Relaxed structures from a DFT study of an ordered monolayer of the alcohol C18H38O (R-OH → RO* + H*, R = octadecyl, H* on a surface anion) on bare monoclinic WO3(001)

They can include metastable forms, forms that only their symmetry keeps from distorting, and reference structures, such as a clean host or a free molecule. Many lattices were held, and may come from another functional. Learned potentials proposed many of the starting structures, and made any amorphous part.

A slab (36 C, 76 H, 50 O and 16 W atoms), relaxed in rev-vdW-DF2 with the first 32 atoms held:
178
Lattice="5.1873 5.2081 0 -5.2289 5.2081 0 0 0 60" pbc="T T F"
O -1.098 1.441 1.007
O -0.805 6.32 1
O -2.29 4.812 2.746
O 2.88 4.854 2.699
W -1.08 6.256 2.661
W 4.048 6.331 2.662
O -4.856 5.127 2.781
O -2.564 7.489 2.782
O 0.109 2.528 3.24
O 0.368 5.108 3.168
O 2.628 7.508 3.171
O 0.051 7.768 3.194
W 1.564 3.659 3.407
W -3.744 3.763 3.408
O 4.067 5.947 4.964
O -1.424 6.228 4.976
O 1.916 3.687 5.095
O -3.694 4.072 5.104
W -1.072 1.102 6.664
O 0.459 2.131 6.727
O -2.209 2.538 6.728
O 0.05 4.708 6.725
W -1.014 6.202 6.665
O 0.395 7.387 6.667
O 2.626 5.152 7.223
O -2.19 7.699 7.233
O -0.018 9.959 7.222
W 1.601 3.622 7.293
W -3.709 3.694 7.293
O -2.533 5.107 7.284
O -0.984 1.367 8.868
O -0.675 6.237 8.857
O 1.2 3.56 9.011
O 1.495 8.445 8.999
O 3.127 4.634 10.526
O -2.035 4.585 10.591
O -4.634 5.112 10.642
W -1.017 6.142 10.594
W 4.217 6.138 10.588
O -2.546 7.239 10.672
O 0.561 5.136 11.08
O 2.676 7.218 11.111
O 0.095 2.466 11.221
W 1.596 3.565 11.158
O 0.029 7.722 11.156
W 1.588 8.739 11.156
O 4.175 5.732 12.764
O -1.31 5.998 12.767
O 2.007 3.628 12.878
O -3.474 3.922 12.879
O 0.097 2.482 14.379
O 0.039 7.741 14.44
W -0.992 6.205 14.497
W 4.209 6.176 14.478
O 0.54 5.107 14.644
O 2.652 7.233 14.55
O -2.56 7.204 14.906
W -3.561 3.593 15.045
W 1.622 3.568 15.049
O -4.681 5.121 14.982
O -2.017 4.634 15.162
O 3.129 4.678 15.189
O -0.849 1.545 16.723
O 1.14 3.36 16.725
O 1.367 8.368 16.728
H -0.216 2.32 16.76
O -0.651 6.635 16.758
H 0.041 7.358 16.773
H -1.916 4.386 17.518
H -4.922 5.17 17.478
H 3.06 4.56 17.561
C -0.462 0.668 17.833
H 0.462 5.178 17.78
C -0.399 5.839 17.961
C -1.62 5.04 18.351
C 3.516 5.145 18.372
H -2.468 5.724 18.542
H -0.01 1.317 18.604
H 2.761 5.881 18.703
H -0.132 6.561 18.753
H 2.291 2.796 19.11
H 2.251 7.999 19.146
H -0.539 8.732 19.202
H -0.501 3.487 19.356
C 3.874 4.201 19.522
C -1.34 4.173 19.581
C -2.56 3.362 20.015
C 2.669 3.375 19.974
H -3.378 4.053 20.298
H 1.846 4.06 20.26
H -0.996 4.804 20.425
H 4.274 4.777 20.38
H -3.869 6.252 20.714
H 1.304 6.243 20.753
H -1.457 1.72 20.893
H -1.446 6.951 20.864
C -2.266 7.642 21.14
C -2.272 2.415 21.177
C -3.488 6.833 21.578
C 1.693 6.819 21.617
H 0.924 2.319 21.858
H 0.88 7.514 21.905
H -1.886 2.992 22.04
H -1.889 8.226 22.002
H 0.35 9.726 22.334
H 0.353 4.495 22.366
H -2.402 5.181 22.46
H 2.784 5.163 22.483
C -3.209 5.884 22.742
C 1.978 5.864 22.774
C -4.438 5.094 23.192
C 0.751 5.071 23.224
H -0.013 0.59 23.483
H -0.054 5.774 23.514
H 2.375 6.44 23.633
H -2.816 6.465 23.6
H -0.6 2.763 23.986
H -0.604 7.992 23.953
H -3.353 3.434 24.06
H 1.837 3.412 24.091
C -4.154 4.14 24.352
C 1.037 4.119 24.384
C -0.192 3.335 24.842
C -0.196 8.564 24.81
H -0.99 4.043 25.139
H -0.995 9.27 25.108
H -3.75 4.715 25.208
H 1.442 4.696 25.239
H 3.635 6.239 25.606
H -1.555 6.256 25.575
H 0.889 1.668 25.699
H 0.885 6.894 25.664
C 0.095 2.378 25.998
C 0.091 7.605 25.964
C -1.139 6.827 26.429
C -1.137 1.6 26.461
H -1.932 7.538 26.731
H -1.93 2.312 26.763
H 0.506 8.175 26.819
H 0.508 2.95 26.852
H -2.507 4.529 27.21
H 2.686 4.505 27.237
H -0.063 5.152 27.28
H -0.101 10.342 27.31
C 4.339 5.849 27.615
C -0.85 5.869 27.584
C -2.083 5.1 28.059
C 3.107 5.078 28.087
H -2.87 5.818 28.362
H 2.318 5.793 28.388
H -0.426 6.439 28.433
H -0.427 1.21 28.466
H 1.736 2.782 28.887
H -1.013 3.423 28.91
H 1.734 8.01 28.857
H -1.05 8.61 28.938
C -1.795 4.144 29.216
C 3.396 4.123 29.245
C -3.029 3.384 29.699
C 2.164 3.361 29.729
H -3.814 4.107 29.993
H 1.38 4.082 30.029
H -1.363 4.714 30.064
H 3.827 4.693 30.092
H 0.749 6.317 30.542
H 0.752 1.089 30.577
H -2.004 6.894 30.587
H 3.219 6.924 30.571
C -2.775 7.623 30.895
C 2.443 7.652 30.87
C 1.21 1.677 31.39
C 1.198 6.911 31.357
H -2.309 3.026 31.704
H 2.898 2.994 31.727
H 0.429 7.617 31.711
H 0.447 2.385 31.753
H -3.782 6.191 32.212
H 1.43 6.221 32.184

A slab (36 C, 76 H, 50 O and 16 W atoms), relaxed in rev-vdW-DF2 with the first 32 atoms held:
178
Lattice="5.1873 5.2081 0 -5.2289 5.2081 0 0 0 60" pbc="T T F"
O -1.098 1.441 1.007
O -0.805 6.32 1
O -2.29 4.812 2.746
O 2.88 4.854 2.699
W -1.08 6.256 2.661
W 4.048 6.331 2.662
O -4.856 5.127 2.781
O -2.564 7.489 2.782
O 0.109 2.528 3.24
O 0.368 5.108 3.168
O 2.628 7.508 3.171
O 0.051 7.768 3.194
W 1.564 3.659 3.407
W -3.744 3.763 3.408
O 4.067 5.947 4.964
O -1.424 6.228 4.976
O 1.916 3.687 5.095
O -3.694 4.072 5.104
W -1.072 1.102 6.664
O 0.459 2.131 6.727
O -2.209 2.538 6.728
O 0.05 4.708 6.725
W -1.014 6.202 6.665
O 0.395 7.387 6.667
O 2.626 5.152 7.223
O -2.19 7.699 7.233
O -0.018 9.959 7.222
W 1.601 3.622 7.293
W -3.709 3.694 7.293
O -2.533 5.107 7.284
O -0.984 1.367 8.868
O -0.675 6.237 8.857
O 1.187 3.569 9.009
O 1.481 8.456 9
O 3.115 4.633 10.511
O -2.047 4.59 10.591
W 4.19 6.145 10.589
W -1.04 6.155 10.592
O -2.563 7.242 10.632
O -4.647 5.117 10.686
O 0.544 5.135 11.109
O 2.654 7.217 11.065
O 0.085 2.471 11.225
W 1.579 3.572 11.156
O 0.015 7.726 11.159
W 1.573 8.749 11.157
O 4.101 5.777 12.745
O -1.375 6.038 12.76
O 2.047 3.599 12.866
O -3.435 3.87 12.888
O 0.669 1.91 14.409
O 0.601 7.154 14.361
W -0.847 0.859 14.476
O 0.157 4.514 14.518
W -0.892 6.072 14.466
O -1.966 2.387 14.668
O 0.108 9.711 14.85
W -3.487 3.482 15.047
W 1.729 3.497 15.04
O -1.98 7.586 14.985
O -2.388 4.982 15.213
O 2.773 5.038 15.165
O -0.421 1.167 16.69
O 1.254 3.233 16.712
O -0.32 6.193 16.67
O 1.43 8.218 16.72
H 0.209 1.94 16.799
H 0.363 6.92 16.775
H -2.211 6.68 17.403
H 2.881 6.702 17.509
H -1.799 4.207 17.642
H 3.401 4.242 17.616
C -1.259 6.275 17.784
C 3.864 6.329 17.832
C -1.464 4.913 18.418
C 3.738 4.932 18.406
H -0.844 7 18.507
H -0.923 1.823 18.585
H -0.501 4.536 18.808
H -0.506 9.78 18.759
H -3.416 5.5 19.141
H 1.804 5.478 19.193
H 1.862 3 19.251
H 1.83 8.233 19.269
C -2.512 4.99 19.532
C 2.716 4.958 19.548
C -2.923 3.627 20.088
C 2.308 3.585 20.078
H -2.025 3.078 20.436
H -2.135 5.629 20.354
H 3.109 5.574 20.381
H -2.025 8.233 20.412
H 0.27 1.827 20.882
H 0.464 4.335 20.923
H 0.249 7.058 20.886
H 0.404 9.567 20.919
C 1.312 3.692 21.233
C 1.261 8.941 21.237
C 0.767 2.353 21.723
C 0.736 7.591 21.728
H 1.605 1.699 22.032
H 1.585 6.951 22.037
H 1.791 4.224 22.079
H -3.461 4.274 22.083
H -1.309 5.864 22.549
H -1.049 3.167 22.576
H 3.897 5.859 22.554
H -1.089 8.381 22.583
C -0.217 2.503 22.883
C -0.251 7.724 22.888
C -0.787 1.179 23.389
C -0.81 6.392 23.387
H 0.041 0.515 23.706
H 0.287 3.026 23.72
H 0.023 5.734 23.701
H 0.246 8.247 23.728
H -2.884 4.713 24.23
H 2.32 4.722 24.231
H -2.624 7.224 24.228
H 2.592 7.231 24.23
C -1.796 6.558 24.544
C 3.416 6.562 24.546
C -2.375 5.242 25.06
C 2.832 5.248 25.061
H -1.263 1.879 25.379
H -1.55 4.575 25.379
H 3.654 4.577 25.38
H -1.291 7.086 25.378
H 0.728 3.617 25.904
H -4.171 6.112 25.899
H 1.038 6.122 25.901
H 0.71 8.815 25.907
C -3.355 5.432 26.217
C 1.852 5.44 26.218
C -3.958 4.128 26.736
C 1.246 4.136 26.735
H -2.84 5.953 27.048
H -3.146 3.446 27.056
H 2.057 3.452 27.055
H 2.368 5.958 27.051
H -0.893 2.546 27.571
H -0.533 5.041 27.572
H 4.672 5.023 27.571
H -0.886 7.728 27.593
C 0.268 4.344 27.89
C 0.251 9.545 27.893
C -0.36 3.05 28.402
C -0.364 8.249 28.421
H 0.44 2.349 28.712
H -4.414 4.857 28.72
H 0.793 4.851 28.724
H 0.442 7.563 28.747
H 3.085 3.958 29.244
H -2.129 3.964 29.252
H -2.486 6.661 29.269
H 2.686 6.681 29.263
C -1.328 3.266 29.565
C -1.344 8.474 29.573
C -1.953 1.973 30.086
C -1.975 7.185 30.102
H -1.15 1.272 30.384
H -0.797 3.774 30.395
H -1.179 6.498 30.447
H -0.823 8.991 30.403
H 1.462 2.895 30.887
H -4.124 5.587 30.944
H 1.128 5.565 31.007
H 1.475 8.082 30.963
C -2.974 7.417 31.237
C 2.287 7.395 31.267
C -3.601 6.123 31.754
C 1.692 6.091 31.796
H -2.354 2.703 32.079
H 2.483 5.408 32.145
H -2.465 7.941 32.067
H -2.833 5.442 32.156
H 0.896 1.108 32.554
H 1.003 6.268 32.637

A slab (36 C, 76 H, 50 O and 16 W atoms), relaxed in rev-vdW-DF2 with the first 32 atoms held:
178
Lattice="5.1873 5.2081 0 -5.2289 5.2081 0 0 0 60" pbc="T T F"
O -1.098 1.441 1.007
O -0.805 6.32 1
O -2.29 4.812 2.746
O 2.88 4.854 2.699
W -1.08 6.256 2.661
W 4.048 6.331 2.662
O -4.856 5.127 2.781
O -2.564 7.489 2.782
O 0.109 2.528 3.24
O 0.368 5.108 3.168
O 2.628 7.508 3.171
O 0.051 7.768 3.194
W 1.564 3.659 3.407
W -3.744 3.763 3.408
O 4.067 5.947 4.964
O -1.424 6.228 4.976
O 1.916 3.687 5.095
O -3.694 4.072 5.104
W -1.072 1.102 6.664
O 0.459 2.131 6.727
O -2.209 2.538 6.728
O 0.05 4.708 6.725
W -1.014 6.202 6.665
O 0.395 7.387 6.667
O 2.626 5.152 7.223
O -2.19 7.699 7.233
O -0.018 9.959 7.222
W 1.601 3.622 7.293
W -3.709 3.694 7.293
O -2.533 5.107 7.284
O -0.984 1.367 8.868
O -0.675 6.237 8.857
O 1.216 3.551 9.015
O 1.502 8.456 9.003
O 3.14 4.633 10.547
O -2.024 4.593 10.617
W -0.992 6.147 10.601
W 4.218 6.146 10.58
O -4.623 5.12 10.657
O -2.531 7.237 10.715
O 0.583 5.142 11.061
O 2.685 7.223 11.113
O 0.094 2.473 11.216
W 1.604 3.559 11.179
O 0.041 7.73 11.157
W 1.6 8.756 11.178
O 4.206 5.733 12.744
O -1.23 5.969 12.8
O 1.96 3.633 12.905
O -3.469 3.909 12.909
O 0.636 7.21 14.432
W -0.857 6.117 14.527
W 4.311 6.064 14.46
O 0.643 1.925 14.631
O -1.934 2.408 14.652
O 0.188 4.553 14.771
O -1.955 7.636 14.87
O 0.138 9.792 15.032
W -3.457 3.522 15.111
W 1.741 3.488 15.157
O -2.359 5.024 15.224
O 2.809 5.072 15.155
O -0.485 6.42 16.729
O 1.575 8.248 16.782
O 1.554 3.26 16.866
H 0.232 7.08 16.927
H -1.018 1.516 16.956
H -0.551 4.462 17.411
H 5.008 5.249 17.591
H 2.501 5.258 17.84
C -0.637 5.473 17.837
C -0.753 0.944 17.888
H -2.786 5.362 17.91
H 0.741 2.188 18.217
H 0.22 5.631 18.51
C -1.949 5.626 18.579
C 3.147 5.752 18.586
O 0.019 1.78 18.744
H -2.094 6.676 18.892
H 2.627 6.672 18.913
H -1.291 9.131 19.421
H -1.355 3.764 19.514
H 1.348 8.965 19.519
H 1.416 3.876 19.585
C -1.91 4.681 19.79
C 3.359 4.803 19.767
C -3.274 4.257 20.331
C 2.04 4.328 20.378
H 3.981 5.295 20.538
H -3.872 5.142 20.619
H -1.32 5.154 20.599
H 1.47 5.202 20.753
H 0.343 2.275 21.193
H -2.426 2.486 21.231
H 0.265 7.356 21.185
H -2.388 7.681 21.152
C -3.12 3.302 21.515
C 2.21 3.313 21.508
C 0.886 2.753 22.03
C 0.761 7.899 22.016
H -2.623 3.835 22.349
H 2.774 3.778 22.34
H 0.058 8.702 22.311
H 0.243 3.585 22.379
H 4.465 5.8 22.817
H -3.462 6.154 22.831
H -0.781 5.726 22.857
H 1.708 6.166 22.901
C 1.077 1.746 23.164
C 0.976 6.946 23.191
C -0.222 1.11 23.66
C -0.301 6.275 23.693
H -0.924 1.902 23.985
H 1.585 2.243 24.015
H -1.031 7.048 24.002
H 1.448 7.501 24.026
H -1.788 4.066 24.514
H 3.429 4.118 24.473
H 0.691 4.55 24.544
H -4.504 4.554 24.48
C 0.005 0.123 24.804
C -0.052 5.312 24.853
C 3.917 4.656 25.31
C -1.315 4.615 25.354
H 0.494 0.651 25.647
H 3.192 5.428 25.635
H -2.056 5.374 25.671
H 0.418 5.865 25.691
H -2.791 7.64 26.124
H -0.316 8.128 26.133
H -0.308 2.889 26.189
H 2.405 7.599 26.168
C -1.053 3.646 26.506
C -1.054 8.888 26.457
C -2.312 2.941 27.007
C 2.915 2.978 26.963
H -3.057 3.696 27.325
H 2.175 3.736 27.287
H -0.583 4.195 27.346
H -0.576 9.43 27.297
H 1.416 5.921 27.827
H -3.771 5.953 27.779
H 3.888 6.426 27.84
H -1.3 6.459 27.785
C -2.044 7.214 28.11
C 3.143 7.181 28.159
C -3.299 6.505 28.617
C 1.887 6.474 28.665
H 1.185 2.052 28.935
H -1.569 7.761 28.948
H -1.573 2.525 28.996
H 1.142 7.229 28.983
H -2.286 4.783 29.45
H 0.433 9.483 29.443
H 0.428 4.248 29.487
H 2.9 4.752 29.497
C -3.029 5.539 29.77
C 2.157 5.507 29.818
C -4.287 4.834 30.277
C 0.9 4.801 30.324
H 0.197 0.383 30.589
H 0.157 5.556 30.643
H -2.557 6.089 30.607
H 2.628 6.057 30.656
H -0.587 7.822 31.132
H 1.904 8.325 31.124
H -0.596 2.586 31.175
H 1.899 3.073 31.153
C 1.165 9.084 31.439
C 1.167 3.835 31.478
C -0.102 8.394 31.942
C -0.102 3.15 31.985
H -3.549 4.434 32.269
H 1.649 4.386 32.307
H -0.837 9.131 32.307
H -0.829 3.889 32.36
H 0.114 2.442 32.801
H 0.111 7.693 32.764

A slab (18 C, 38 H, 49 O and 16 W atoms), relaxed in rev-vdW-DF2 with the first 32 atoms held:
121
Lattice="5.1873 5.2081 0 -5.2289 5.2081 0 0 0 60" pbc="T T F"
O -1.098 1.441 1.007
O -0.805 6.32 1
O -2.29 4.812 2.746
O 2.88 4.854 2.699
W -1.08 6.256 2.661
W 4.048 6.331 2.662
O -4.856 5.127 2.781
O -2.564 7.489 2.782
O 0.109 2.528 3.24
O 0.368 5.108 3.168
O 2.628 7.508 3.171
O 0.051 7.768 3.194
W 1.564 3.659 3.407
W -3.744 3.763 3.408
O 4.067 5.947 4.964
O -1.424 6.228 4.976
O 1.916 3.687 5.095
O -3.694 4.072 5.104
W -1.072 1.102 6.664
O 0.459 2.131 6.727
O -2.209 2.538 6.728
O 0.05 4.708 6.725
W -1.014 6.202 6.665
O 0.395 7.387 6.667
O 2.626 5.152 7.223
O -2.19 7.699 7.233
O -0.018 9.959 7.222
W 1.601 3.622 7.293
W -3.709 3.694 7.293
O -2.533 5.107 7.284
O -0.984 1.367 8.868
O -0.675 6.237 8.857
O 1.194 3.573 9.01
O 1.507 8.443 8.999
O 3.115 4.645 10.538
O -2.036 4.595 10.618
O -4.629 5.102 10.63
W 4.231 6.131 10.575
W -1.026 6.166 10.596
O -2.548 7.253 10.646
O 0.541 5.134 11.124
O 2.691 7.217 11.134
O 0.094 2.455 11.22
W 1.585 3.576 11.178
O 0.036 7.723 11.154
W 1.607 8.735 11.175
O 4.233 5.68 12.733
O -1.374 6.074 12.787
O 2.009 3.583 12.889
O -3.491 3.911 12.903
W 4.23 6.101 14.431
W -1.02 6.216 14.517
O 0.082 7.712 14.485
O 0.108 2.409 14.573
O 0.505 5.065 14.552
O 2.719 7.231 14.594
O -2.525 7.266 15.026
W -3.548 3.548 15.109
W 1.584 3.607 15.147
O -4.714 5.083 15.086
O -2.042 4.657 15.17
O 3.123 4.739 15.213
O -0.542 6.383 16.718
O 1.177 3.596 16.822
O 1.44 8.299 16.782
H 0.15 7.046 16.972
H -3.106 6.086 17.082
H -1.106 4.64 17.672
H -5.138 5.213 17.872
C -1.16 5.722 17.871
C -2.594 6.181 18.052
H -2.62 7.253 18.31
H 2.97 4.403 18.649
H -0.527 5.942 18.746
C -4.875 5.487 18.913
H 0.054 1.337 19.04
H -3.092 4.284 18.97
C -3.36 5.35 19.084
H 0.686 3.584 19.477
C 3.236 4.691 19.686
H -0.157 8.757 19.74
H 2.91 5.743 19.8
C -0.479 9.81 19.872
H -3.068 5.639 20.112
H -1.587 2.765 20.314
C 0.954 3.874 20.511
H 0.62 4.924 20.631
H -2.421 7.969 20.565
C 2.471 3.811 20.674
H -0.222 10.073 20.917
H 1.328 7.142 21.152
C -1.313 3.056 21.347
H 0.542 1.943 21.395
C 0.204 2.991 21.506
H -1.65 4.104 21.463
H 2.742 4.102 21.709
H -0.939 6.314 21.999
H 3.457 6.332 22.227
C 1.603 7.446 22.182
C -2.066 2.172 22.339
H 1.268 8.496 22.283
H 0.478 3.285 22.539
H -3.213 5.555 22.843
C -0.667 6.635 23.025
H 1.191 5.526 23.092
H -1.004 7.686 23.109
C 0.851 6.575 23.187
H -1.793 2.466 23.371
H -0.32 9.955 23.653
C -2.942 5.848 23.877
H -1.093 4.727 23.953
C -1.424 5.78 24.04
H -3.277 6.898 23.988
H 1.119 6.888 24.215
C -0.033 10.244 24.679
H -0.364 0.852 24.845
H -3.365 3.919 24.751
C -3.705 4.965 24.864
H -1.151 6.102 25.063
H -0.563 9.575 25.375
H -3.442 5.26 25.896

A slab (18 C, 38 H, 49 O and 16 W atoms), relaxed in rev-vdW-DF2 with the first 32 atoms held:
121
Lattice="5.1873 5.2081 0 -5.2289 5.2081 0 0 0 60" pbc="T T F"
O -1.098 1.441 1.007
O -0.805 6.32 1
O -2.29 4.812 2.746
O 2.88 4.854 2.699
W -1.08 6.256 2.661
W 4.048 6.331 2.662
O -4.856 5.127 2.781
O -2.564 7.489 2.782
O 0.109 2.528 3.24
O 0.368 5.108 3.168
O 2.628 7.508 3.171
O 0.051 7.768 3.194
W 1.564 3.659 3.407
W -3.744 3.763 3.408
O 4.067 5.947 4.964
O -1.424 6.228 4.976
O 1.916 3.687 5.095
O -3.694 4.072 5.104
W -1.072 1.102 6.664
O 0.459 2.131 6.727
O -2.209 2.538 6.728
O 0.05 4.708 6.725
W -1.014 6.202 6.665
O 0.395 7.387 6.667
O 2.626 5.152 7.223
O -2.19 7.699 7.233
O -0.018 9.959 7.222
W 1.601 3.622 7.293
W -3.709 3.694 7.293
O -2.533 5.107 7.284
O -0.984 1.367 8.868
O -0.675 6.237 8.857
O 1.19 3.585 9.012
O 1.498 8.45 8.999
O 3.102 4.655 10.543
O -2.054 4.608 10.615
W 4.214 6.149 10.592
W -1.054 6.184 10.579
O -2.568 7.269 10.621
O -4.647 5.113 10.652
O 0.521 5.146 11.134
O 2.675 7.227 11.12
O 0.014 7.729 11.141
O 0.087 2.474 11.226
W 1.57 3.602 11.178
W 1.584 8.746 11.176
O -1.43 6.105 12.741
O 4.192 5.726 12.777
O 2.014 3.603 12.893
O -3.511 3.897 12.9
W -0.998 6.121 14.435
W -0.856 0.859 14.511
O 0.631 1.977 14.485
O -2.012 2.388 14.544
O 0.136 4.611 14.6
O 0.514 7.189 14.556
O 0.157 9.78 15.016
W -3.469 3.458 15.139
W 1.664 3.537 15.108
O -2.021 7.589 15.084
O -2.355 5.006 15.226
O 2.773 5.047 15.158
O -0.695 1.336 16.712
O 1.214 3.336 16.782
O 1.695 8.243 16.81
H -0.035 2.031 16.967
H -1.008 9.18 17.05
H 2.765 5.953 17.676
H -1.86 7.134 17.824
C 3.849 5.906 17.864
C 4.322 4.474 18.024
H 0.167 9.663 18.271
H -2.649 4.807 18.59
H -1.115 1.322 18.744
C -1.577 7.385 18.865
H 2.439 3.952 18.958
H -0.517 7.088 18.979
C 3.509 3.689 19.056
H 1.728 7.723 19.415
C -2.359 5.068 19.627
H -1.306 4.743 19.738
H -3.507 6.899 19.698
C -2.452 6.58 19.822
H 3.807 3.97 20.085
H 0.913 5.449 20.243
C 2.018 7.991 20.449
H -4.288 4.632 20.505
H -2.119 2.451 20.57
C -3.237 4.299 20.614
H -2.185 6.832 20.868
H 0.102 3.168 21.074
C 1.207 5.718 21.277
H 0.088 7.57 21.333
H 2.257 5.386 21.386
C 1.138 7.235 21.442
H -2.947 4.569 21.649
H -0.721 0.893 21.912
C 0.404 3.44 22.105
H 1.456 3.109 22.204
H -0.719 5.288 22.162
C 0.331 4.956 22.269
H 1.431 7.505 22.476
H 3.71 3.817 22.761
C -0.401 1.162 22.939
H 0.65 0.827 23.023
H -1.514 3.018 23.013
C -0.464 2.68 23.107
H 0.627 5.227 23.301
H -2.311 6.729 23.586
C 4.005 4.092 23.793
H 2.878 5.939 23.863
H -0.172 8.971 23.902
C 3.932 5.61 23.952
H -0.151 2.945 24.136
C -2.022 7.022 24.61
H 2.081 3.665 24.675
C 3.129 3.33 24.787
H -0.996 6.655 24.777
H 4.251 5.887 24.976
H -2.688 6.493 25.31
H 3.426 3.6 25.816

A slab (18 C, 38 H, 49 O and 16 W atoms), relaxed in rev-vdW-DF2 with the first 32 atoms held:
121
Lattice="5.1873 5.2081 0 -5.2289 5.2081 0 0 0 60" pbc="T T F"
O -1.098 1.441 1.007
O -0.805 6.32 1
O -2.29 4.812 2.746
O 2.88 4.854 2.699
W -1.08 6.256 2.661
W 4.048 6.331 2.662
O -4.856 5.127 2.781
O -2.564 7.489 2.782
O 0.109 2.528 3.24
O 0.368 5.108 3.168
O 2.628 7.508 3.171
O 0.051 7.768 3.194
W 1.564 3.659 3.407
W -3.744 3.763 3.408
O 4.067 5.947 4.964
O -1.424 6.228 4.976
O 1.916 3.687 5.095
O -3.694 4.072 5.104
W -1.072 1.102 6.664
O 0.459 2.131 6.727
O -2.209 2.538 6.728
O 0.05 4.708 6.725
W -1.014 6.202 6.665
O 0.395 7.387 6.667
O 2.626 5.152 7.223
O -2.19 7.699 7.233
O -0.018 9.959 7.222
W 1.601 3.622 7.293
W -3.709 3.694 7.293
O -2.533 5.107 7.284
O -0.984 1.367 8.868
O -0.675 6.237 8.857
O 1.205 3.6 9.013
O 1.508 8.446 9
W -0.938 0.954 10.594
O -2.047 4.605 10.627
O 3.121 4.668 10.593
O -4.629 5.117 10.617
W -1.054 6.185 10.579
O -2.563 7.27 10.622
O 0.529 5.159 11.144
O 0.014 7.737 11.134
O 0.084 2.496 11.183
W 1.584 3.619 11.182
O 2.681 7.234 11.154
W 1.59 8.739 11.176
O -1.421 6.1 12.748
O 4.325 5.79 12.78
O 1.982 3.551 12.897
O -3.565 3.929 12.904
W -0.994 6.129 14.444
W -0.906 0.946 14.514
O -2.012 2.452 14.471
O 0.516 7.226 14.493
O 0.641 1.997 14.679
O 0.125 4.634 14.693
O 2.759 5.075 14.965
O -1.986 7.596 15.137
W 1.641 8.727 15.098
W 1.688 3.548 15.177
O -2.398 5.029 15.184
O 0.117 9.834 15.153
O -1.109 1.397 16.742
O 1.772 8.168 16.745
O 1.459 3.593 16.883
H 3.222 7.067 16.94
H -3.912 5.9 17.153
H 4.303 4.7 17.578
C 4.501 5.749 17.859
H -1.957 4.905 18.024
C 0.785 0.793 18.115
H 0.921 1.841 18.425
H 3.87 6.005 18.727
H 0.277 4.152 18.851
H 1.087 9.223 18.93
C -3.799 5.059 19.131
C -2.274 5.166 19.053
H -1.972 6.22 19.207
H 2.551 3.316 19.628
H -1.827 3.219 19.882
C -0.007 4.394 19.891
C -1.523 4.274 20.037
H 0.292 5.449 20.047
H -4.145 5.3 20.154
H -0.375 7.705 20.454
H 0.452 2.448 20.718
C 2.289 3.588 20.669
H 2.613 4.64 20.798
C 0.774 3.5 20.851
H -1.823 4.524 21.074
H 1.896 6.873 21.301
H -2.499 6.857 21.52
C -0.655 7.987 21.488
C -2.171 7.907 21.645
H -0.326 9.036 21.614
H 0.515 3.759 21.897
H 4.159 6.052 22.149
C 1.615 7.17 22.331
H -0.236 6.051 22.36
H 1.947 8.22 22.441
C 0.097 7.1 22.479
H 2.784 2.975 22.683
H -3.987 5.284 22.986
H 2.027 5.245 23.23
C 3.883 6.359 23.178
H -0.969 2.2 23.279
C 2.365 6.294 23.334
H -0.183 7.388 23.511
H -1.692 4.469 23.791
C -4.259 5.562 24.024
H 4.307 4.439 24.081
H 1.303 1.402 24.152
C 4.639 5.49 24.184
H 2.09 6.599 24.363
C -1.982 4.742 24.82
H 1.352 8.827 24.867
C -3.498 4.664 24.999
H -1.613 5.764 25.003
H 4.363 5.798 25.211
H -1.452 4.063 25.507
H -3.765 4.942 26.035

A slab (48 O and 16 W atoms), relaxed in rev-vdW-DF2 with the first 32 atoms held:
64
Lattice="5.1873 5.2081 0 -5.2289 5.2081 0 0 0 60" pbc="T T F"
O -1.098 1.441 1.007
O -0.805 6.32 1
O -2.29 4.812 2.746
O 2.88 4.854 2.699
W -1.08 6.256 2.661
W 4.048 6.331 2.662
O -4.856 5.127 2.781
O -2.564 7.489 2.782
O 0.109 2.528 3.24
O 0.368 5.108 3.168
O 2.628 7.508 3.171
O 0.051 7.768 3.194
W 1.564 3.659 3.407
W -3.744 3.763 3.408
O 4.067 5.947 4.964
O -1.424 6.228 4.976
O 1.916 3.687 5.095
O -3.694 4.072 5.104
W -1.072 1.102 6.664
O 0.459 2.131 6.727
O -2.209 2.538 6.728
O 0.05 4.708 6.725
W -1.014 6.202 6.665
O 0.395 7.387 6.667
O 2.626 5.152 7.223
O -2.19 7.699 7.233
O -0.018 9.959 7.222
W 1.601 3.622 7.293
W -3.709 3.694 7.293
O -2.533 5.107 7.284
O -0.984 1.367 8.868
O -0.675 6.237 8.857
O 1.207 3.582 9.015
O 1.503 8.462 9.003
O -2.047 4.613 10.645
O 3.115 4.657 10.578
W -1.028 6.177 10.586
W 4.221 6.156 10.583
O -4.64 5.118 10.668
O -2.552 7.265 10.66
O 0.536 5.145 11.131
O 2.682 7.231 11.125
O 0.023 7.73 11.145
O 0.085 2.476 11.216
W 1.584 3.588 11.203
W 1.591 8.751 11.2
O 4.212 5.746 12.775
O -1.375 6.095 12.779
O 1.973 3.577 12.924
O -3.521 3.873 12.931
W 4.224 6.11 14.487
W -1.049 6.17 14.496
O 0.14 2.4 14.655
O 0.465 5.061 14.727
O 2.738 7.251 14.723
O 0.081 7.646 14.697
O -4.743 5.065 15.13
O -2.471 7.248 15.141
O -2.056 4.69 15.184
O 3.108 4.732 15.218
W 1.614 8.748 15.249
W 1.599 3.575 15.253
O 1.259 3.558 16.931
O 1.538 8.444 16.932
